Relaxed crystal structures

GdAu15Se16 (P2/m), relaxed in r2SCAN+rVV10:
{"group": "P2/m", "cell": {"a": 8.381, "b": 7.416, "c": 12.638, "beta": 103.88}, "sites": [["Gd", "1a", 0, 0, 0], ["Au", "1b", 0, 0.5, 0], ["Au", "1c", 0, 0, 0.5], ["Au", "1f", 0, 0.5, 0.5], ["Au", "2j", 0.5, 0.2501, 0], ["Au", "2l", 0.5, 0.2482, 0.5], ["Au", "4o", 0.0019, 0.2489, 0.2513], ["Au", "2m", 0.5308, 0, 0.2505], ["Au", "2n", 0.5248, 0.5, 0.2489], ["Se", "4o", 0.1798, 0.2759, 0.1269], ["Se", "4o", 0.1584, 0.2492, 0.6122], ["Se", "2m", 0.6745, 0, 0.1026], ["Se", "2m", 0.6428, 0, 0.6213], ["Se", "2n", 0.6685, 0.5, 0.1043], ["Se", "2n", 0.6391, 0.5, 0.6162]]}

NaGdAu14Se16 (C2/m), relaxed in r2SCAN+rVV10:
{"group": "C2/m", "cell": {"a": 13.018, "b": 14.831, "c": 8.995, "beta": 118.78}, "sites": [["Gd", "2a", 0, 0, 0], ["Na", "2d", 0, 0.5, 0.5], ["Au", "4g", 0, 0.254, 0], ["Au", "2b", 0, 0.5, 0], ["Au", "8j", 0.2387, 0.1247, 0.4921], ["Au", "8j", 0.2524, 0.1279, 1.0041], ["Au", "4h", 0, 0.256, 0.5], ["Au", "2c", 0, 0, 0.5], ["Se", "8j", 0.0425, 0.1421, 0.8263], ["Se", "8j", 0.0346, 0.3779, 0.8382], ["Se", "4i", 0.2496, 0, 0.31], ["Se", "8j", 0.2845, 0.2474, 0.3435], ["Se", "4i", 0.2885, 0.5, 0.3411]]}
